Relaxed structures from a DFT study of an O vacancy near the interface of amorphous HfO2 on amorphous InGa3Zn2O8

They can include metastable forms and reference structures, such as a clean host or a free molecule. Learned potentials proposed many of the starting structures, and made any amorphous part.

A reaction's end (Ga30HHf40In10O159Zn20, charge +1), relaxed in r2SCAN:
260
Lattice="11 0 0 0 11 0 0 0 25.96" pbc="T T T"
O 6.242 8.464 0.085
Ga 0.855 4.847 0.173
O 0.625 1.368 0.428
Ga 1.794 9.37 0.547
O 4.184 10.951 0.653
O 4.549 5.736 0.767
Zn 4.692 1.821 0.907
O 0.415 8.139 0.897
O 3.406 8.429 0.922
O 10.22 5.863 0.996
In 9.614 2.645 1.249
O 7.783 10.096 1.296
O 1.822 5.515 1.647
Zn 7.312 0.932 1.719
O 7.135 5.545 1.756
In 9.872 9.877 1.776
Zn 5.413 4.308 1.916
Zn 7.039 8.422 1.895
O 1.105 10.383 1.958
O 6.146 2.538 2.119
H 6.619 6.278 2.134
Ga 4.44 9.759 2.089
Ga 1.355 1.324 2.156
O 3.127 2.039 2.175
Ga 0.559 6.788 2.268
O 8.837 7.754 2.32
O 9.444 0.879 2.481
O 0.541 3.1 2.46
Ga 8.965 5.772 2.53
In 3.479 6.742 2.473
Zn 2.587 3.832 2.735
O 5.252 8.027 2.85
O 5.771 10.997 2.943
O 1.756 7.841 3.162
Zn 7.704 3.207 3.261
O 4.221 4.877 3.371
O 3.365 10.136 3.531
O 10.614 5.823 3.569
Zn 4.068 1.004 3.675
Ga 1.515 9.651 3.748
O 10.336 9.587 3.912
Ga 0.225 4.125 4.008
O 1.183 0.766 4.086
O 8.179 6.06 4.252
In 10.101 0.795 4.532
In 9.033 7.998 4.515
Ga 6.728 10.653 4.464
O 1.936 4.312 4.622
O 7.067 8.868 4.639
Ga 5.428 7.849 4.734
O 6.728 3.527 4.89
O 3.517 6.885 4.88
O 8.093 0.777 5.032
O 10.203 3.011 5.038
O 3.711 2.01 5.215
Ga 3.543 5.03 5.194
Ga 7.256 5.133 5.52
O 1.617 9.273 5.596
O 5.941 6.392 5.699
O 5.835 0.235 5.962
In 1.958 1.25 6.028
Zn 5.201 2.847 6.042
Ga 2.77 7.998 6.141
O 4.594 8.647 6.363
O 9.733 7.899 6.459
O 10.863 0.318 6.57
Zn 0.034 9.3 6.715
Ga 7.476 1.01 6.794
Ga 10.455 3.385 6.83
O 4.209 4.474 6.818
Ga 4.755 10.339 7.123
O 7.967 5.145 7.237
O 1.107 2.685 7.288
O 10.557 5.149 7.274
Zn 5.695 7.159 7.415
O 3.047 10.986 7.387
O 6.371 2.306 7.519
O 9.145 2.281 7.604
Ga 9.134 6.59 7.621
O 2.051 7.401 7.716
O 8.361 10.702 7.821
Ga 9.969 0.595 8.234
O 7.429 7.603 8.237
Zn 0.932 5.857 8.31
O 5.824 10.395 8.595
In 7.73 3.569 8.667
O 0.404 9.804 8.672
Ga 4.26 4.62 8.762
O 4.567 6.604 8.878
Ga 7.471 9.377 8.877
Ga 2.217 10.314 8.905
Zn 1.781 2.649 9.018
Zn 5.478 1.522 9.148
O 3.793 2.84 9.136
O 10.216 6.88 9.213
Ga 2.873 7.357 9.455
O 6.053 4.587 9.586
O 2.376 5.443 9.606
O 3.494 9.149 9.552
O 1.959 0.762 9.96
Ga 10.738 8.676 10.037
O 9.927 0.978 10.064
O 7.188 2.014 10.064
In 6.338 6.611 10.205
O 8.963 9.293 10.155
O 8.882 4.141 10.438
O 6.436 8.808 10.485
O 1.363 7.831 10.606
Ga 9.566 5.856 10.685
Ga 4.879 9.868 10.681
O 4.847 0.689 10.757
O 1.141 3.122 10.756
Ga 8.312 0.906 11.017
Zn 0.517 0.444 11.162
In 3.328 1.979 11.206
O 8.156 6.833 11.204
Ga 1.853 4.781 11.42
Zn 7.203 3.452 11.522
O 3.557 4.008 11.683
O 10.988 5.311 11.692
Ga 7.962 8.78 11.709
O 5.069 6.679 11.863
O 0.112 9.6 11.87
In 10.261 3.134 12.017
O 7.697 10.658 12.218
O 4.521 9.363 12.394
O 8.33 2.093 12.495
Ga 4.732 5.058 12.532
Ga 1.151 8.033 12.504
O 10.964 1.287 12.825
O 2.122 6.317 12.834
O 2.795 0.926 12.92
O 6.252 4.134 12.964
Zn 5.688 8.045 13.199
O 1.296 3.717 13.323
O 10.594 7.399 13.405
O 7.592 8.221 13.401
Zn 10.371 10.402 13.471
Zn 3.458 10.216 13.636
O 9.716 4.187 13.82
Hf 0.256 5.513 13.874
Hf 7.41 0.802 14.084
Hf 1.547 1.934 14.1
O 2.109 8.616 14.075
O 4.312 5.236 14.381
Zn 8.921 7.425 14.548
O 5.717 2.026 14.697
Hf 3.181 6.913 14.719
O 8.925 10.677 14.736
Hf 5.772 4.02 15.032
O 4.917 7.94 14.978
O 0.541 10.821 15.059
O 8.448 2.135 15.341
O 6.121 10.617 15.27
O 1.664 5.655 15.379
O 3.008 2.425 15.5
O 3.308 10.569 15.532
O 7.356 5.066 15.595
O 10.08 5.951 15.62
O 0.358 2.237 15.743
Hf 9.155 4.074 15.821
Hf 9.934 0.858 16.105
Hf 4.593 0.994 16.104
Hf 1.567 9.467 16.148
O 7.946 7.871 16.174
Hf 6.166 8.866 16.423
O 2.69 7.668 16.61
O 10.989 8.121 16.707
O 5.418 3.961 17.021
Hf 1.818 3.006 17.145
O 10.96 4.136 17.084
Hf 0.688 6.22 17.085
O 10.119 10.395 17.504
O 5.94 1.219 17.607
O 5.472 7.193 17.557
O 8.444 4.287 17.738
Hf 9.134 8.505 17.743
Hf 6.855 5.641 17.793
O 3.49 1.893 17.89
O 9.513 1.852 17.886
O 4.944 9.72 17.932
O 7.493 9.714 17.893
O 2.157 10.096 17.895
O 2.185 4.833 18.029
Hf 3.682 8.091 18.427
O 1.037 1.788 18.552
O 8.236 6.859 18.699
Hf 5.27 2.859 18.785
Hf 10.048 3.665 18.916
O 10.751 5.78 18.925
O 1.65 7.523 18.997
Hf 6.397 10.947 19.199
Hf 10.065 0.435 19.25
Hf 2.659 0.515 19.306
O 6.081 4.782 19.424
O 10.13 8.448 19.553
O 3.834 6.471 19.677
O 6.905 2.112 19.792
Hf 1.778 5.631 19.927
O 4.614 0.946 19.994
O 3.247 9.422 20.098
O 8.349 10.821 20.113
O 0.768 10.795 20.174
O 0.728 3.914 20.345
O 8.863 4.546 20.31
O 4.174 3.46 20.419
O 9.854 2.094 20.473
Hf 9.456 6.525 20.453
Hf 0.962 8.784 20.509
O 6.124 9.762 20.924
O 2.343 1.614 21.135
Hf 4.742 5.34 21.157
Hf 7.585 3.273 21.279
O 0.396 6.804 21.289
O 8.043 7.711 21.33
Hf 0.546 2.308 21.545
O 2.658 5.619 21.762
Hf 4.361 9.055 21.843
Hf 8.081 9.66 21.797
O 10.246 9.491 21.933
Hf 4.199 2.011 21.966
O 6.628 4.926 21.995
O 5.287 7.197 22.008
O 2.263 8.458 22.169
O 6.206 2.149 22.504
O 9.121 5.767 22.546
O 4.202 10.968 22.513
O 8.667 2.827 22.948
O 4.222 3.969 22.886
Hf 7.217 6.717 22.943
Hf 1.609 6.785 23.077
O 0.405 0.952 23.246
O 0.446 3.489 23.155
O 7.139 8.757 23.492
O 8.639 10.791 23.48
Hf 10.647 10.164 23.734
Hf 9.65 4.363 23.867
O 3.135 1.72 24.038
O 0.292 8.207 23.977
O 4.254 8.923 24.014
Hf 7.077 2.247 24.411
O 5.742 6.003 24.457
O 3.064 6.378 24.454
Hf 3.877 10.87 24.53
O 0.276 5.812 24.557
O 6.009 0.352 24.713
Hf 1.23 2.169 24.704
Hf 4.089 4.502 24.739
O 8.38 6.707 24.81
O 1.867 10.283 24.934
O 7.996 3.989 25.059
Hf 7.481 10.026 25.114
O 5.386 3.062 25.436
Hf 10.141 7.386 25.4
Hf 4.617 7.497 25.354
O 2.306 3.825 25.466
O 9.586 9.453 25.49
O 10.628 3.51 25.579
Zn 7.131 5.529 25.759
O 8.179 1.328 25.852

A reaction's end (Ga30HHf40In10O159Zn20, charge +1), relaxed in r2SCAN:
260
Lattice="11 0 0 0 11 0 0 0 25.96" pbc="T T T"
O 6.256 8.392 0.029
Ga 0.87 4.83 0.171
O 0.666 1.318 0.39
Ga 1.786 9.356 0.551
O 4.271 0.003 0.671
O 4.521 5.748 0.768
O 0.475 8.072 0.854
O 3.422 8.455 0.918
Zn 4.778 1.891 0.988
In 9.796 2.319 1.025
O 10.242 5.821 0.963
O 7.711 9.95 1.324
Zn 7.271 0.832 1.695
O 1.825 5.475 1.674
O 7.214 5.801 1.711
Zn 7.052 7.984 1.79
In 9.786 9.794 1.823
O 1.027 10.365 1.955
O 6.276 2.63 2.122
Zn 5.704 4.573 2.07
Ga 4.488 9.773 2.083
Ga 1.405 1.296 2.159
O 3.147 2.052 2.188
Ga 0.513 6.745 2.262
O 0.457 2.997 2.401
O 8.988 7.763 2.384
O 9.299 0.898 2.487
In 3.47 6.773 2.465
H 8.738 3.74 2.635
Ga 8.897 5.737 2.554
Zn 2.687 3.866 2.686
O 5.23 8.085 2.862
O 5.756 0.07 2.974
O 1.692 7.828 3.166
O 4.27 4.916 3.388
O 10.58 5.723 3.529
O 3.333 10.158 3.476
Zn 7.575 2.85 3.611
Zn 4.035 0.998 3.719
Ga 1.5 9.646 3.733
Ga 0.238 4.054 3.937
O 10.275 9.657 3.969
O 1.171 0.771 4.075
O 8.192 6.069 4.319
In 10.084 0.797 4.524
O 1.954 4.269 4.543
In 9.012 8.008 4.544
Ga 6.725 10.675 4.468
Ga 5.424 7.887 4.724
O 7.069 8.909 4.705
O 8.011 0.993 4.929
O 3.471 6.912 4.874
O 10.194 2.996 5.018
O 6.611 3.564 5.064
Ga 3.519 5.064 5.175
O 3.679 1.974 5.269
Ga 7.215 5.187 5.559
O 1.608 9.313 5.587
O 5.888 6.431 5.713
O 5.855 0.257 5.976
In 1.91 1.234 6.041
Ga 2.754 8.028 6.139
Zn 5.074 2.887 6.168
O 4.569 8.691 6.348
O 9.74 7.912 6.473
O 10.822 0.331 6.557
Zn 0.03 9.314 6.719
Ga 7.455 1.105 6.777
Ga 10.422 3.408 6.808
O 4.101 4.523 6.842
Ga 4.746 10.377 7.124
O 1.051 2.675 7.294
O 7.94 5.182 7.274
O 10.538 5.161 7.274
O 3.03 0 7.398
Zn 5.662 7.219 7.421
O 6.317 2.329 7.569
O 9.086 2.309 7.569
Ga 9.116 6.617 7.632
O 2.028 7.438 7.715
O 8.325 10.744 7.764
Ga 9.929 0.624 8.217
O 7.41 7.645 8.22
Zn 0.92 5.881 8.294
O 5.797 10.412 8.609
In 7.689 3.604 8.687
O 0.392 9.826 8.668
Ga 4.205 4.66 8.789
O 4.545 6.651 8.884
Ga 7.451 9.415 8.854
Ga 2.202 10.334 8.916
Zn 1.757 2.669 9.013
O 3.762 2.862 9.134
Zn 5.46 1.538 9.178
O 10.205 6.899 9.214
Ga 2.853 7.388 9.454
O 6.007 4.62 9.59
O 2.368 5.463 9.596
O 3.473 9.175 9.574
O 1.936 0.785 9.963
O 9.909 1.008 10.043
Ga 10.718 8.695 10.027
O 7.174 2.041 10.084
O 8.943 9.334 10.127
In 6.32 6.638 10.201
O 8.865 4.16 10.444
O 6.424 8.828 10.479
O 1.344 7.843 10.6
Ga 9.557 5.871 10.686
Ga 4.87 9.887 10.688
O 4.826 0.708 10.773
O 1.134 3.147 10.758
Ga 8.304 0.924 11.015
Zn 0.49 0.452 11.153
In 3.303 2.002 11.204
O 8.149 6.862 11.183
Ga 1.847 4.809 11.419
Zn 7.218 3.465 11.553
O 3.55 4.032 11.674
O 10.977 5.326 11.691
Ga 7.95 8.804 11.69
O 5.07 6.693 11.872
O 0.084 9.607 11.854
In 10.269 3.143 12.021
O 7.684 10.676 12.21
O 4.525 9.378 12.401
O 8.346 2.099 12.5
Ga 4.733 5.067 12.529
Ga 1.142 8.044 12.498
O 10.975 1.292 12.827
O 2.111 6.326 12.82
O 2.804 0.939 12.923
O 6.242 4.136 12.976
Zn 5.694 8.06 13.201
O 1.29 3.726 13.329
O 10.591 7.413 13.407
O 7.597 8.241 13.384
Zn 10.369 10.404 13.469
Zn 3.455 10.226 13.639
O 9.71 4.195 13.813
Hf 0.248 5.524 13.874
Hf 7.411 0.803 14.086
Hf 1.562 1.946 14.102
O 2.11 8.622 14.062
O 4.296 5.24 14.375
Zn 8.925 7.456 14.538
O 5.726 2.024 14.7
Hf 3.18 6.924 14.711
O 8.918 10.671 14.733
Hf 5.74 4.016 15.041
O 4.92 7.941 14.977
O 0.528 10.789 15.051
O 8.465 2.134 15.336
O 6.121 10.613 15.27
O 1.661 5.67 15.367
O 3.033 2.443 15.497
O 3.298 10.577 15.536
O 7.33 5.061 15.598
O 10.072 5.952 15.618
O 0.401 2.19 15.763
Hf 9.133 4.085 15.809
Hf 9.939 0.845 16.103
Hf 4.602 0.987 16.108
O 7.95 7.875 16.162
Hf 1.565 9.46 16.153
Hf 6.168 8.86 16.424
O 2.7 7.67 16.605
O 10.994 8.108 16.707
O 5.407 3.945 17.029
O 10.959 4.119 17.059
Hf 0.686 6.207 17.079
Hf 1.83 2.989 17.151
O 10.121 10.38 17.499
O 5.949 1.205 17.609
O 5.478 7.184 17.555
O 8.441 4.271 17.728
Hf 9.137 8.49 17.74
Hf 6.851 5.628 17.798
O 9.518 1.832 17.882
O 3.495 1.869 17.89
O 4.943 9.711 17.928
O 7.496 9.699 17.896
O 2.147 10.088 17.901
O 2.186 4.822 18.018
Hf 3.687 8.079 18.431
O 1.044 1.787 18.573
O 8.241 6.845 18.689
Hf 5.277 2.84 18.791
Hf 10.056 3.645 18.898
O 10.756 5.762 18.913
O 1.657 7.51 18.992
Hf 10.065 0.415 19.249
Hf 6.403 10.929 19.205
Hf 2.672 0.495 19.312
O 6.08 4.766 19.422
O 10.137 8.434 19.548
O 3.841 6.455 19.676
O 6.914 2.093 19.794
Hf 1.784 5.617 19.92
O 4.628 0.926 19.995
O 3.255 9.415 20.099
O 8.355 10.802 20.12
O 0.769 10.789 20.185
O 0.731 3.898 20.336
O 8.866 4.527 20.284
O 4.184 3.436 20.425
Hf 9.465 6.503 20.444
O 9.851 2.08 20.459
Hf 0.97 8.769 20.508
O 6.133 9.73 20.918
O 2.367 1.587 21.14
Hf 4.748 5.316 21.162
Hf 7.615 3.249 21.271
O 0.407 6.787 21.278
O 8.053 7.678 21.329
Hf 0.561 2.275 21.513
O 2.665 5.585 21.75
Hf 8.087 9.625 21.798
Hf 4.372 9.035 21.859
O 10.257 9.461 21.931
Hf 4.219 1.991 21.976
O 6.641 4.894 21.986
O 5.289 7.167 22.024
O 2.282 8.433 22.157
O 6.232 2.129 22.51
O 9.136 5.72 22.515
O 4.246 10.95 22.53
O 8.708 2.781 22.926
O 4.243 3.951 22.895
Hf 7.224 6.673 22.948
O 0.497 3.45 23.13
Hf 1.633 6.757 23.067
O 0.426 0.92 23.232
O 7.141 8.719 23.474
O 8.656 10.745 23.492
Hf 10.652 10.14 23.728
Hf 9.677 4.332 23.835
O 3.184 1.702 24.021
O 0.328 8.195 23.973
O 4.261 8.908 24.025
Hf 7.103 2.2 24.394
O 3.089 6.337 24.424
O 0.302 5.775 24.522
O 5.778 5.948 24.479
Hf 1.299 2.15 24.649
Hf 3.932 10.846 24.558
O 6.083 0.309 24.719
Hf 4.141 4.466 24.763
O 8.419 6.684 24.768
O 8.038 3.943 25.028
O 1.922 10.297 24.959
Hf 7.491 9.922 25.13
O 5.43 3.003 25.414
Hf 10.18 7.346 25.383
Hf 4.614 7.441 25.36
O 10.671 3.48 25.53
O 2.333 3.803 25.474
O 9.6 9.418 25.511
Zn 7.215 5.49 25.794
O 8.227 1.297 25.889

A reaction's end (Ga30HHf40In10O159Zn20, charge +1), relaxed in r2SCAN:
260
Lattice="11 0 0 0 11 0 0 0 25.96" pbc="T T T"
O 6.263 8.46 0.074
Ga 0.83 4.79 0.202
O 0.781 1.294 0.357
Ga 1.774 9.373 0.553
O 4.263 0.039 0.666
O 4.493 5.79 0.755
Zn 4.479 2.033 0.858
O 0.425 8.104 0.88
O 3.411 8.483 0.917
O 10.207 5.84 0.972
In 9.373 2.792 1.22
Zn 6.773 0.863 1.416
O 7.753 10.09 1.401
O 1.81 5.494 1.656
O 7.176 5.784 1.736
In 9.878 9.719 1.782
Zn 7.023 8.121 1.853
Zn 5.595 4.606 2.013
O 1.048 10.364 1.968
Ga 1.281 1.343 2.138
O 5.978 2.646 2.084
Ga 4.419 9.786 2.094
O 3.045 2.071 2.191
Ga 0.525 6.746 2.27
O 0.436 3.076 2.394
O 8.93 7.805 2.378
H 8.706 0.66 2.515
O 9.654 0.843 2.459
Ga 8.875 5.841 2.531
In 3.456 6.782 2.473
Zn 2.612 3.876 2.725
O 5.199 8.095 2.866
O 5.713 0.058 2.958
Zn 7.546 3.118 3.239
O 1.703 7.834 3.165
O 4.212 4.927 3.383
O 10.56 5.749 3.522
O 3.322 10.175 3.514
Zn 4.021 1.052 3.653
Ga 1.498 9.656 3.755
Ga 0.204 4.074 3.959
O 10.318 9.622 3.975
O 1.181 0.791 4.096
O 8.21 6.096 4.314
Ga 6.715 10.644 4.426
In 10.147 0.77 4.643
O 1.914 4.304 4.588
In 9.019 8.033 4.574
Ga 5.411 7.85 4.726
O 7.05 8.874 4.668
O 8.093 0.802 4.944
O 6.704 3.543 4.9
O 3.48 6.905 4.892
O 10.211 2.983 5.045
O 3.716 2.025 5.223
Ga 3.51 5.051 5.189
Ga 7.247 5.151 5.519
O 1.618 9.294 5.606
O 5.906 6.387 5.694
O 5.855 0.24 5.939
In 1.979 1.271 6.041
Zn 5.181 2.885 6.06
Ga 2.767 8.018 6.159
O 4.591 8.66 6.364
O 9.746 7.912 6.501
O 10.895 0.32 6.626
Ga 7.474 1.027 6.747
Ga 10.462 3.401 6.825
O 4.165 4.489 6.821
Zn 0.064 9.287 6.764
Ga 4.769 10.355 7.109
O 7.952 5.153 7.243
O 1.114 2.709 7.288
O 10.548 5.156 7.289
O 3.063 -0.001 7.395
Zn 5.687 7.169 7.408
O 6.372 2.311 7.505
O 9.141 2.29 7.586
Ga 9.127 6.591 7.634
O 2.038 7.423 7.731
O 8.361 10.714 7.778
Ga 9.948 0.616 8.247
O 7.422 7.613 8.227
Zn 0.927 5.869 8.319
O 5.833 10.411 8.582
In 7.721 3.574 8.662
O 0.422 9.801 8.699
Ga 4.242 4.629 8.765
O 4.561 6.616 8.875
Ga 7.471 9.39 8.858
Ga 2.23 10.323 8.913
Zn 1.78 2.656 9.021
Zn 5.479 1.521 9.138
O 3.794 2.84 9.134
O 10.214 6.884 9.226
Ga 2.872 7.365 9.464
O 6.041 4.592 9.581
O 2.38 5.444 9.604
O 3.499 9.156 9.567
O 1.959 0.771 9.964
Ga 10.736 8.675 10.046
O 9.919 0.988 10.07
O 7.185 2.018 10.057
O 8.957 9.307 10.139
In 6.331 6.617 10.197
O 8.875 4.142 10.438
O 6.433 8.813 10.473
O 1.365 7.825 10.615
Ga 9.561 5.855 10.691
Ga 4.882 9.871 10.694
O 4.852 0.69 10.754
O 1.134 3.128 10.756
Ga 8.3 0.909 11.018
Zn 0.516 0.441 11.161
In 3.334 1.98 11.205
O 8.15 6.84 11.194
Ga 1.85 4.783 11.421
Zn 7.204 3.455 11.521
O 3.555 4.009 11.681
O 10.984 5.311 11.694
Ga 7.956 8.784 11.696
O 5.07 6.681 11.862
O 0.103 9.596 11.866
In 10.261 3.129 12.014
O 7.687 10.658 12.214
O 4.535 9.368 12.407
O 8.327 2.092 12.495
Ga 4.732 5.058 12.528
Ga 1.152 8.029 12.507
O 10.966 1.283 12.826
O 2.121 6.311 12.833
O 2.799 0.923 12.917
O 6.247 4.128 12.964
Zn 5.696 8.04 13.204
O 1.295 3.713 13.324
O 10.596 7.398 13.407
O 7.599 8.224 13.391
Zn 10.369 10.396 13.469
Zn 3.459 10.214 13.641
O 9.714 4.181 13.815
Hf 0.254 5.509 13.873
Hf 7.407 0.795 14.084
Hf 1.552 1.931 14.097
O 2.113 8.612 14.071
O 4.308 5.231 14.377
Zn 8.924 7.433 14.545
O 5.718 2.019 14.695
Hf 3.181 6.909 14.718
O 8.921 10.67 14.733
Hf 5.76 4.012 15.032
O 4.919 7.933 14.979
O 0.536 10.802 15.055
O 8.451 2.129 15.338
O 6.12 10.609 15.272
O 1.663 5.653 15.375
O 3.015 2.424 15.497
O 3.304 10.566 15.537
O 7.345 5.059 15.592
O 10.075 5.946 15.617
O 0.372 2.214 15.746
Hf 9.145 4.072 15.812
Hf 9.934 0.848 16.103
Hf 4.596 0.986 16.106
Hf 1.564 9.458 16.149
O 7.946 7.868 16.17
Hf 6.166 8.858 16.426
O 2.692 7.662 16.608
O 10.988 8.11 16.705
O 5.413 3.947 17.022
Hf 1.819 2.993 17.145
O 10.955 4.123 17.072
Hf 0.683 6.209 17.079
O 10.118 10.384 17.5
O 5.94 1.205 17.61
O 5.472 7.183 17.556
O 8.44 4.276 17.729
Hf 9.133 8.494 17.743
Hf 6.85 5.63 17.794
O 9.509 1.836 17.884
O 3.489 1.878 17.889
O 4.943 9.709 17.936
O 7.493 9.703 17.899
O 2.153 10.084 17.897
O 2.182 4.824 18.02
Hf 3.68 8.082 18.428
O 1.035 1.779 18.554
O 8.232 6.849 18.697
Hf 5.269 2.844 18.786
Hf 10.046 3.65 18.905
O 10.747 5.769 18.916
O 1.649 7.514 18.993
Hf 10.059 0.419 19.25
Hf 6.396 10.934 19.207
Hf 2.66 0.502 19.307
O 6.08 4.768 19.423
O 10.129 8.441 19.552
O 3.832 6.458 19.672
O 6.904 2.098 19.792
Hf 1.773 5.619 19.918
O 4.614 0.93 19.995
O 3.246 9.415 20.099
O 8.349 10.809 20.124
O 0.764 10.787 20.174
O 0.724 3.9 20.33
O 8.857 4.532 20.293
O 4.173 3.445 20.416
Hf 9.455 6.51 20.447
O 9.844 2.082 20.468
Hf 0.966 8.774 20.507
O 6.13 9.747 20.933
O 2.345 1.6 21.131
Hf 4.737 5.325 21.153
Hf 7.59 3.262 21.272
O 0.393 6.795 21.279
O 8.054 7.701 21.338
Hf 0.542 2.291 21.528
O 2.651 5.602 21.749
Hf 8.089 9.647 21.811
Hf 4.366 9.043 21.852
O 10.251 9.488 21.937
Hf 4.192 1.998 21.973
O 6.624 4.906 21.995
O 5.29 7.18 22.011
O 2.268 8.442 22.164
O 6.199 2.134 22.498
O 9.12 5.727 22.526
O 4.22 10.958 22.526
O 4.212 3.969 22.877
Hf 7.218 6.69 22.943
O 8.652 2.808 22.951
O 0.426 3.481 23.128
Hf 1.611 6.768 23.067
O 0.419 0.931 23.23
O 7.158 8.735 23.5
O 8.658 10.775 23.512
Hf 10.661 10.151 23.737
Hf 9.655 4.343 23.862
O 3.152 1.698 24.028
O 0.29 8.182 23.959
O 4.289 8.919 24.012
Hf 7.061 2.232 24.392
O 3.084 6.395 24.42
O 5.77 5.991 24.482
Hf 3.892 10.849 24.546
O 0.292 5.768 24.551
O 6.063 0.32 24.731
Hf 1.251 2.167 24.678
Hf 4.098 4.528 24.726
O 8.406 6.676 24.773
O 1.907 10.217 24.912
O 8.015 3.955 25.084
Hf 7.505 9.96 25.139
O 5.371 3.049 25.358
Hf 10.162 7.338 25.375
Hf 4.628 7.485 25.367
O 2.318 3.826 25.461
O 9.584 9.416 25.512
O 10.615 3.447 25.588
Zn 7.184 5.524 25.814
O 8.101 1.361 25.955
